Relaxed point defects in YCuO2 (R-3m)

Each is one defect in a periodic cell, named by the atoms that it adds and removes. Nearby atoms may have rearranged, and its site needn't be the most stable one. Unless it was free, the lattice is the bulk crystal's, which may come from another functional.

Cu in place of one O atom (Cu17O31Y16, charge +3), loosely relaxed in r2SCAN:
64
Lattice="7.0656 -4.0793 -5.6668 0 8.1586 -5.6668 7.0656 4.0793 5.6668" pbc="T T T"
Cu 5.394 3.115 -8.476
Cu 8.736 3.106 -8.485
Cu 7.054 6.071 -8.495
O 7.068 -0.037 -6.74
O 8.747 3.123 -6.653
O 7.06 6.074 -6.661
O 3.477 6.207 -6.739
O 10.661 6.21 -6.742
O 5.38 3.126 -6.643
Y 5.158 5.209 -5.854
Y 8.972 5.209 -5.875
Y 7.068 1.899 -5.832
Y 7.062 -4.051 -5.676
Y 3.533 2.073 -5.689
Y 10.596 2.075 -5.691
O 5.32 1.031 -4.685
O 8.814 1.038 -4.677
O 3.549 4.141 -4.702
O 10.574 4.145 -4.706
O 5.298 7.131 -4.665
O 8.837 7.123 -4.671
O 7.063 -2.005 -4.644
O 1.766 7.162 -4.631
O 12.368 7.163 -4.622
Cu 5.348 1.037 -2.883
Cu 8.779 1.05 -2.874
Cu 3.563 4.14 -2.882
Cu 10.558 4.147 -2.887
Cu 5.403 7.059 -2.861
Cu 8.74 7.057 -2.867
Cu 7.079 5.258 -2.752
Cu 7.049 2.696 -2.541
O 7.066 4.092 -1.249
O 5.307 1.035 -1.072
O 8.826 1.035 -1.062
O 3.522 4.123 -1.064
O 10.601 4.125 -1.069
O 8.811 7.149 -1.057
O 5.321 7.152 -1.051
O 7.062 10.235 -1.061
O 1.775 1.027 -1.037
O 12.353 1.021 -1.043
Y 7.065 0.025 0.004
Y 3.506 0.056 0.026
Y 10.631 0.056 0.03
Y 1.775 3.05 -0.035
Y 12.353 3.047 -0.05
Y 5.265 3.101 -0.008
Y 8.866 3.098 -0.008
Y 5.328 9.221 -0.015
Y 8.802 9.219 -0.025
Y 7.066 6.172 0.102
O 3.545 2.088 0.99
O 7.065 2.098 0.965
O 10.591 2.091 0.992
O 5.292 5.117 0.996
O 8.84 5.115 0.998
O 7.068 8.199 0.995
Cu 3.589 2.145 2.789
Cu 7.059 2.12 2.787
Cu 10.568 2.144 2.791
Cu 5.299 5.08 2.812
Cu 8.833 5.087 2.816
Cu 7.07 8.185 2.794

Cu in place of one O atom (Cu17O31Y16, charge -1), loosely relaxed in r2SCAN:
64
Lattice="7.0656 -4.0793 -5.6668 0 8.1586 -5.6668 7.0656 4.0793 5.6668" pbc="T T T"
Y 7.061 4.073 -11.32
Cu 5.371 3.085 -8.476
Cu 8.68 3.139 -8.456
Cu 7.065 5.946 -8.465
O 7.089 -0.018 -6.709
O 3.52 6.147 -6.712
O 10.598 6.117 -6.713
O 5.346 3.073 -6.644
O 8.707 3.116 -6.618
O 7.062 5.979 -6.628
Y 5.192 5.107 -5.655
Y 7.022 1.938 -5.621
Y 3.553 2.045 -5.59
Y 8.893 5.131 -5.585
O 5.273 0.837 -4.715
O 8.839 1.014 -4.66
O 3.381 4.141 -4.725
O 10.698 4.05 -4.7
O 5.302 7.133 -4.67
O 8.858 7.235 -4.698
O 7.042 -2.06 -4.622
O 1.74 7.126 -4.614
O 12.358 7.127 -4.634
Cu 6.273 3.651 -3.369
Cu 8.837 1.102 -2.855
Cu 5.217 1.585 -2.905
Cu 3.937 3.748 -2.902
Cu 10.528 4.089 -2.874
Cu 14.117 4.094 -2.855
Cu 5.378 7.076 -2.863
Cu 8.804 7.066 -2.871
Cu 10.608 10.175 -2.858
Cu 1.823 1.055 -2.808
Cu 8.145 4.698 -2.794
O 5.269 0.902 -1.087
O 8.833 1.048 -1.05
O 12.38 0.96 -1.095
O 3.418 4.106 -1.081
O 10.565 4.081 -1.051
O 5.325 7.118 -1.056
O 7.033 10.233 -1.095
O 1.762 1.015 -0.998
O 7.168 4.131 -1.03
O 8.82 7.109 -1.046
Y 5.308 3.061 -0.295
Y 7.045 -0.014 -0.077
Y 12.35 3.022 -0.091
Y 3.515 6.102 -0.074
Y 5.314 9.171 -0.057
Y 8.793 9.179 -0.072
Y 3.541 0.019 0.023
Y 10.604 0.011 -0.048
Y 1.787 3.051 0.025
Y 8.816 3.063 0.023
Y 7.064 6.094 0.018
O 7.011 2.017 0.937
O 5.258 5.056 0.938
O 10.623 2.015 0.999
O 3.587 2.067 0.981
O 7.054 8.184 1.001
O 8.853 5.108 1.053
Cu 6.995 2.049 2.752
Cu 3.57 2.059 2.798
Cu 5.278 5.027 2.753

Cu in place of one O atom (Cu17O31Y16, charge -3), loosely relaxed in r2SCAN:
64
Lattice="7.0656 -4.0793 -5.6668 0 8.1586 -5.6668 7.0656 4.0793 5.6668" pbc="T T T"
Cu 7.067 0.068 -8.518
Cu 7.069 6.054 -8.51
Cu 5.534 3.167 -8.427
Cu 8.606 3.164 -8.429
O 7.064 0.114 -6.705
O 7.069 6.084 -6.671
O 3.454 6.175 -6.716
O 10.676 6.172 -6.716
O 5.475 3.132 -6.594
O 8.662 3.125 -6.597
Y 5.196 5.205 -5.659
Y 8.937 5.199 -5.659
Y 7.068 -4.044 -5.636
Y 1.765 5.072 -5.64
Y 7.069 8.14 -5.562
Y 7.066 2.026 -5.374
O 7.07 -1.977 -4.674
O 5.195 0.938 -4.702
O 8.937 0.936 -4.706
O 3.494 4.08 -4.705
O 10.643 4.082 -4.703
O 8.96 7.247 -4.681
O 5.178 7.253 -4.679
O 1.742 7.171 -4.578
O 12.399 7.171 -4.579
Cu 7.067 4.72 -3.563
Cu 4.755 3.92 -3.005
Cu 9.378 3.911 -3.008
Cu 3.555 -1.955 -2.86
Cu 10.58 -1.955 -2.86
Cu 5.282 1.218 -2.852
Cu 8.853 1.218 -2.854
Cu 5.763 6.538 -2.891
Cu 8.37 6.539 -2.894
Cu 7.068 2.845 -2.482
O 3.561 4.072 -1.178
O 10.571 4.076 -1.175
O 1.725 1.019 -1.092
O 12.409 1.022 -1.09
O 5.273 7.227 -1.122
O 8.86 7.224 -1.123
O 5.279 0.985 -1.008
O 8.854 0.983 -1.009
O 7.069 10.244 -0.998
O 7.067 4 -0.805
Y 1.801 3.112 -0.17
Y 12.331 3.113 -0.167
Y 7.064 6.109 -0.23
Y 8.872 3.081 -0.052
Y 3.536 6.152 -0.129
Y 10.6 6.153 -0.13
Y 3.508 0.042 -0.001
Y 10.628 0.04 -0.002
Y 5.265 3.084 -0.049
Y 5.305 9.152 0.026
O 3.458 2.08 0.998
O 10.678 2.077 0.998
O 5.252 5.169 0.953
O 8.88 5.169 0.95
O 7.069 8.128 1.009
O 7.071 2.003 1.057
Cu 5.318 5.088 2.759
Cu 8.815 5.087 2.756
Cu 7.069 2.102 2.856

Cu in place of one O atom (Cu17O31Y16, charge +2, atomic moments summing to 0.7 μB), loosely relaxed in r2SCAN:
64
Lattice="7.0656 -4.0793 -5.6668 0 8.1586 -5.6668 7.0656 4.0793 5.6668" pbc="T T T"
Cu 5.399 3.12 -8.477
Cu 8.732 3.118 -8.476
Cu 7.062 6.075 -8.493
O 7.066 -0.004 -6.724
O 7.063 6.082 -6.662
O 3.511 6.174 -6.716
O 10.621 6.174 -6.717
O 5.38 3.13 -6.644
O 8.747 3.131 -6.643
Y 7.064 1.942 -5.762
Y 5.204 5.187 -5.76
Y 8.927 5.19 -5.764
Y 7.067 -4.057 -5.665
O 5.294 1.019 -4.685
O 8.838 1.024 -4.683
O 3.527 4.12 -4.695
O 10.602 4.122 -4.694
O 5.294 7.176 -4.673
O 8.842 7.176 -4.67
O 7.065 -2.006 -4.645
O 1.769 7.163 -4.625
O 12.366 7.161 -4.628
Cu 3.522 -1.969 -2.86
Cu 5.352 1.07 -2.88
Cu 8.778 1.075 -2.877
Cu 3.564 4.122 -2.878
Cu 10.561 4.124 -2.878
Cu 7.07 5.137 -2.945
Cu 5.42 7.063 -2.868
Cu 8.717 7.062 -2.866
Cu 7.06 2.803 -2.673
O 7.065 4.124 -1.197
O 5.298 1.047 -1.071
O 8.833 1.049 -1.067
O 3.526 4.115 -1.063
O 10.598 4.115 -1.063
O 5.317 7.157 -1.059
O 8.815 7.156 -1.058
O 7.063 10.234 -1.055
O 1.766 1.028 -1.042
O 12.364 1.024 -1.043
Y 3.509 0.047 0.01
Y 7.068 0.033 -0.017
Y 10.622 0.047 0.012
Y 1.776 3.055 -0.038
Y 5.28 3.103 -0.02
Y 8.85 3.102 -0.017
Y 12.354 3.054 -0.043
Y 3.533 6.153 -0.037
Y 7.064 6.157 0.038
Y 10.6 6.152 -0.036
Y 5.323 9.212 -0.016
Y 8.808 9.214 -0.018
O 3.543 2.081 0.998
O 7.065 2.09 0.972
O 10.592 2.082 0.999
O 5.292 5.124 0.994
O 8.841 5.125 0.993
O 7.067 8.189 0.996
Cu 3.55 2.11 2.806
Cu 7.063 2.11 2.794
Cu 5.306 5.092 2.81
Cu 8.826 5.096 2.81
Cu 7.069 8.188 2.802

Cu in place of one O atom (Cu17O31Y16, charge -2, atomic moments summing to 0.7 μB), relaxed in r2SCAN:
64
Lattice="7.0656 -4.0793 -5.6668 0 8.1586 -5.6668 7.0656 4.0793 5.6668" pbc="T T T"
Cu 7.069 0.048 -8.522
Cu 7.069 6.074 -8.526
Cu 5.519 3.162 -8.434
Cu 8.615 3.162 -8.429
O 7.067 0.093 -6.71
O 7.069 6.091 -6.685
O 3.475 6.16 -6.708
O 10.663 6.155 -6.71
O 5.467 3.124 -6.601
O 8.663 3.122 -6.597
Y 5.212 5.196 -5.673
Y 8.924 5.2 -5.667
Y 7.07 -4.049 -5.635
Y 1.773 5.074 -5.616
Y 12.365 5.072 -5.614
Y 7.072 8.152 -5.599
Y 7.06 1.996 -5.427
O 7.07 -1.97 -4.691
O 5.183 0.93 -4.713
O 8.942 0.939 -4.711
O 3.534 4.078 -4.674
O 10.6 4.073 -4.673
O 5.197 7.245 -4.693
O 8.951 7.255 -4.7
O 1.755 7.174 -4.579
O 12.387 7.173 -4.585
Cu 7.058 4.768 -3.474
Cu 4.668 3.922 -2.971
Cu 9.473 3.966 -2.962
Cu 3.568 -1.963 -2.855
Cu 10.575 -1.966 -2.855
Cu 5.271 1.152 -2.867
Cu 8.855 1.163 -2.869
Cu 8.349 6.643 -2.909
Cu 5.779 6.681 -2.907
Cu 7.055 2.786 -2.541
O 3.605 4.068 -1.183
O 10.515 4.071 -1.174
O 1.733 1.013 -1.088
O 12.406 1.014 -1.094
O 5.267 7.226 -1.109
O 8.875 7.235 -1.115
O 5.285 1.012 -1.025
O 8.845 1.029 -1.032
O 7.068 10.224 -0.974
O 7.072 3.979 -0.877
Y 1.809 3.096 -0.175
Y 12.325 3.096 -0.178
Y 7.073 6.109 -0.245
Y 3.54 6.152 -0.131
Y 10.593 6.155 -0.129
Y 3.51 0.04 -0.007
Y 10.628 0.04 -0.016
Y 5.283 3.084 0.003
Y 8.852 3.084 0.026
O 5.272 5.169 0.949
O 3.465 2.076 1
O 10.678 2.071 1
O 8.862 5.174 0.955
O 7.071 8.115 1.007
O 7.066 2.005 1.075
Cu 5.327 5.087 2.756
Cu 8.811 5.089 2.762
Cu 7.065 2.075 2.879

Cu in place of one O atom (Cu17O31Y16, charge -4, atomic moments summing to 0.7 μB), loosely relaxed in r2SCAN:
64
Lattice="7.0656 -4.0793 -5.6668 0 8.1586 -5.6668 7.0656 4.0793 5.6668" pbc="T T T"
Cu 7.068 0.087 -8.518
Cu 5.51 3.125 -8.453
Cu 8.625 3.123 -8.452
O 7.065 0.131 -6.709
O 7.067 6.144 -6.712
O 3.453 6.181 -6.727
O 10.679 6.177 -6.727
O 5.435 3.103 -6.632
O 8.695 3.099 -6.631
Y 5.232 5.175 -5.682
Y 8.901 5.17 -5.681
Y 7.069 -4.04 -5.647
Y 1.776 5.067 -5.649
Y 7.068 8.127 -5.52
Y 7.064 2.107 -5.301
O 7.071 -1.97 -4.698
O 5.2 0.941 -4.692
O 8.93 0.942 -4.695
O 3.507 4.095 -4.703
O 10.63 4.096 -4.701
O 5.165 7.224 -4.662
O 8.973 7.218 -4.667
O 1.736 7.166 -4.6
O 12.404 7.165 -4.603
Cu 7.068 4.669 -3.693
Cu 4.765 3.9 -2.992
Cu 9.37 3.898 -2.992
Cu 7.069 -2.045 -2.872
Cu 3.552 -1.94 -2.868
Cu 10.584 -1.94 -2.868
Cu 5.81 6.481 -2.885
Cu 8.327 6.481 -2.887
Cu 5.317 1.257 -2.833
Cu 8.815 1.258 -2.836
Cu 7.067 2.897 -2.423
O 3.555 4.08 -1.17
O 10.579 4.081 -1.166
O 1.727 1.025 -1.086
O 12.407 1.025 -1.087
O 5.26 7.227 -1.113
O 8.875 7.227 -1.114
O 5.278 0.965 -0.979
O 8.853 0.965 -0.981
O 7.068 10.244 -0.997
O 7.069 4.01 -0.743
Y 1.793 3.134 -0.174
Y 12.342 3.133 -0.172
Y 7.067 6.114 -0.239
Y 5.265 3.078 -0.059
Y 8.873 3.076 -0.058
Y 3.532 6.154 -0.118
Y 10.602 6.154 -0.119
Y 3.519 0.037 0.004
Y 10.616 0.035 0
Y 5.294 9.145 0.018
O 3.45 2.085 0.993
O 10.689 2.081 0.993
O 5.241 5.167 0.961
O 8.893 5.167 0.961
O 7.069 8.14 1.007
O 7.071 1.998 1.069
Cu 5.311 5.085 2.763
Cu 8.825 5.085 2.764
Cu 7.069 2.106 2.861

Cu in place of one Y atom (Cu17O32Y15, charge -2), relaxed in r2SCAN:
64
Lattice="7.0656 -4.0793 -5.6668 0 8.1586 -5.6668 7.0656 4.0793 5.6668" pbc="T T T"
Cu 7.064 3.397 -10.197
Cu 7.064 6.127 -8.459
O 7.065 0.004 -6.697
O 3.539 6.095 -6.675
O 10.593 6.096 -6.677
O 5.289 3.063 -6.647
O 8.844 3.065 -6.646
O 7.065 6.075 -6.645
Y 5.338 -1.1 -5.655
Y 8.789 -1.101 -5.653
Y 7.067 2.01 -5.668
Y 7.067 8.146 -5.676
Y 3.532 2.023 -5.648
Y 10.603 2.024 -5.648
Y 5.284 5.096 -5.624
Y 8.85 5.098 -5.624
O 5.301 1.024 -4.652
O 8.834 1.024 -4.654
O 5.299 7.146 -4.654
O 8.835 7.147 -4.652
O 7.061 -1.882 -4.569
O 3.521 4.065 -4.63
O 7.067 4.059 -4.646
O 10.616 4.067 -4.63
O 1.842 7.126 -4.598
O 12.287 7.128 -4.597
Cu 1.913 1.112 -2.922
Cu 12.219 1.111 -2.925
Cu 7.065 9.994 -2.915
Cu 5.288 1.021 -2.844
Cu 8.844 1.021 -2.845
Cu 7.066 4.041 -2.846
Cu 3.509 4.053 -2.819
Cu 10.624 4.053 -2.819
Cu 1.858 7.142 -2.783
Cu 12.273 7.141 -2.783
Cu 5.28 7.174 -2.843
Cu 8.853 7.175 -2.841
Cu 3.546 10.164 -2.82
Cu 10.584 10.163 -2.818
O 2.067 1.195 -1.16
O 12.06 1.197 -1.163
O 7.066 9.839 -1.146
O 5.315 0.996 -1.034
O 8.814 0.999 -1.034
O 3.526 4.092 -1.009
O 7.067 4.057 -1.047
O 10.601 4.093 -1.01
O 5.272 7.133 -1.029
O 8.86 7.132 -1.029
Y 3.479 0.015 -0.051
Y 10.649 0.018 -0.051
Y 7.066 6.116 -0.065
Y 5.282 3.039 -0.034
Y 8.848 3.039 -0.032
Y 5.331 9.194 -0.019
Y 8.802 9.194 -0.02
O 3.558 2.027 1.043
O 7.064 2.043 0.958
O 10.572 2.03 1.046
O 5.337 5.076 0.95
O 8.799 5.079 0.952
O 7.068 8.106 1.028
Cu 7.066 8.122 2.833

Cu in place of one Y atom (Cu17O32Y15, charge -1, atomic moments summing to 1 μB), loosely relaxed in r2SCAN:
64
Lattice="7.0656 -4.0793 -5.6668 0 8.1586 -5.6668 7.0656 4.0793 5.6668" pbc="T T T"
Cu 5.33 3.096 -8.484
Cu 8.81 3.091 -8.479
Cu 7.064 5.891 -8.539
O 7.066 -0.059 -6.657
O 5.31 3.038 -6.665
O 8.821 3.036 -6.661
O 3.528 6.091 -6.666
O 7.065 6.096 -6.714
O 10.602 6.095 -6.666
Y 5.295 5.082 -5.656
Y 8.838 5.083 -5.655
Y 3.482 8.147 -5.681
Y 10.65 8.15 -5.677
Y 7.065 1.99 -5.644
Y 1.747 5.156 -5.603
Y 12.389 5.158 -5.613
Cu 0.005 8.075 -5.611
Y 7.066 8.145 -5.65
O 7.065 -2.316 -4.694
O 5.297 0.977 -4.639
O 8.834 0.973 -4.641
O 3.534 4.067 -4.628
O 7.066 4.055 -4.641
O 10.61 4.069 -4.63
O 1.79 7.149 -4.607
O 5.305 7.116 -4.647
O 8.827 7.116 -4.642
O 12.357 7.153 -4.615
Cu 5.322 1.01 -2.826
Cu 8.811 1.01 -2.827
Cu 3.53 4.044 -2.814
Cu 7.068 4.033 -2.828
Cu 10.602 4.048 -2.815
Cu 5.279 7.146 -2.832
Cu 8.854 7.147 -2.828
Cu 3.545 10.149 -2.812
Cu 10.586 10.148 -2.811
O 1.833 1.018 -1.078
O 12.267 1.042 -1.083
O 5.316 1.01 -1.011
O 8.812 1.012 -1.01
O 3.512 4.039 -1
O 10.611 4.044 -1
O 7.064 4.051 -1.016
O 5.288 7.175 -1.02
O 8.844 7.176 -1.016
O 7.071 10.384 -0.931
Y 1.74 2.936 0.01
Y 12.389 2.941 0.012
Y 5.293 3.037 0.018
Y 8.837 3.037 0.017
Y 3.53 6.101 -0.001
Y 7.066 6.133 -0.048
Y 10.603 6.101 -0.002
O 3.544 2.009 1.043
O 10.587 2.014 1.045
O 5.317 5.103 0.979
O 8.818 5.102 0.98
O 7.066 8.146 1.035
O 7.067 2.033 1.087
Cu 5.282 5.111 2.794
Cu 8.834 5.099 2.796
Cu 7.071 2.201 2.911
Cu 7.066 8.103 2.855

One interstitial Cu atom (Cu33O64Y32, charge +1), relaxed in r2SCAN:
129
Lattice="-7.0656 -4.0793 11.3337 0 8.1586 11.3337 -7.0656 4.0793 -11.3337" pbc="T T T"
Cu -8.828 3.061 -8.499
O -5.3 3.042 -6.702
O -8.833 3.059 -6.687
O -7.081 6.128 -6.702
Y -7.068 2.047 -5.666
Y -8.826 5.093 -5.666
O -7.055 4.085 -4.672
Cu -7.064 4.081 -2.863
O -7.075 4.074 -1.054
O -3.524 4.073 -1.056
O -5.3 7.149 -1.055
O -12.365 1.02 -1.032
O -8.827 1.012 -1.029
O -5.299 0.997 -1.043
O -1.772 1.012 -1.029
O -10.603 4.087 -1.029
O -8.852 7.149 -1.044
O -7.074 10.197 -1.029
Y -5.3 3.059 -0.056
Y -7.067 6.119 -0.056
Y -7.068 0.005 0.013
Y -3.53 0.006 0.016
Y -8.834 3.058 -0.021
Y -10.595 6.113 0.015
Y -8.826 9.178 0.014
O -10.594 2.042 1.006
O -7.057 2.051 0.996
O -3.542 2.053 0.995
O -8.817 5.1 0.996
O -5.299 5.099 0.963
O -7.06 8.144 0.996
Cu -8.833 -1.018 2.834
Cu -10.589 2.045 2.818
Cu -7.056 2.026 2.804
Cu -3.543 2.027 2.803
Cu -0.01 2.044 2.818
Cu -12.364 5.095 2.835
Cu -8.838 5.114 2.804
Cu -5.298 5.099 2.769
Cu -7.081 8.156 2.804
Cu -5.3 11.208 2.818
O -8.83 -1.02 4.646
O -5.299 -1.014 4.632
O -10.583 2.049 4.632
O -7.055 2.008 4.618
O -3.542 2.006 4.617
O -12.364 5.101 4.648
O -8.854 5.124 4.619
O -5.297 5.099 4.581
O -1.741 5.126 4.617
O -10.593 8.156 4.631
O -7.097 8.166 4.618
O -3.498 8.166 4.617
Y -7.106 4.056 5.505
Y -3.488 4.055 5.502
Y -5.298 7.187 5.507
Y -12.364 1.02 5.612
Y -10.596 -2.032 5.665
Y -8.837 1.015 5.666
Y -5.299 0.996 5.657
Y -14.123 4.078 5.667
Y -10.605 4.077 5.668
Y -8.852 7.151 5.658
O -10.609 0.006 6.66
O -7.061 0.003 6.681
O -3.539 0.002 6.682
O -12.365 3.047 6.66
O -8.799 3.078 6.654
O -5.297 3.122 6.676
O -1.798 3.078 6.654
O -10.593 6.122 6.681
O -7.01 6.088 6.673
O -3.586 6.087 6.675
O -5.298 9.142 6.655
O -8.833 9.173 6.682
Cu -5.286 5.085 7.637
Cu -10.601 -0.001 8.469
Cu -7.042 0.03 8.494
Cu -3.558 0.028 8.494
Cu -5.3 2.887 8.496
Cu -12.366 3.058 8.47
Cu -8.803 3.074 8.474
Cu -1.793 3.074 8.473
Cu -10.567 6.124 8.494
Cu -0.034 6.125 8.494
Cu -7.191 6.196 8.492
Cu -3.393 6.205 8.495
Cu -8.822 9.147 8.494
Cu -5.298 9.147 8.474
Cu -1.781 9.144 8.494
O -7.062 0.008 10.305
O -5.301 3.007 10.297
O -8.812 3.069 10.29
O -10.59 6.118 10.304
O -7.106 6.143 10.294
O -3.491 6.145 10.296
Y -8.831 -1.021 11.311
Y -5.3 -1.022 11.326
Y -10.598 2.04 11.276
Y -12.365 5.1 11.313
Y -8.839 5.098 11.347
Y -5.3 5.098 11.264
Y -10.6 8.159 11.326
Y -7.07 2.033 11.351
O -7.071 -2.037 12.339
O -8.849 1.02 12.329
O -10.604 4.064 12.329
O -7.042 4.094 12.333
O -3.557 4.093 12.332
O -12.365 7.133 12.34
O -5.3 7.109 12.333
O -5.3 1.012 12.359
O -8.837 7.141 12.357
O -1.761 7.142 12.358
Cu -8.828 1.035 14.137
Cu -10.583 4.075 14.137
Cu -7.054 4.087 14.148
Cu -3.544 4.085 14.147
Cu -5.301 7.126 14.148
O -7.07 4.077 15.966
Y -8.81 3.072 16.991
Y -5.298 3.061 16.991
Y -7.064 6.119 16.991
Y -3.534 6.118 16.99
O -7.07 2.043 18.015
O -8.832 5.094 18.015
O -5.299 5.1 18.009
Cu -5.298 5.099 19.823
Y -7.065 4.08 22.659
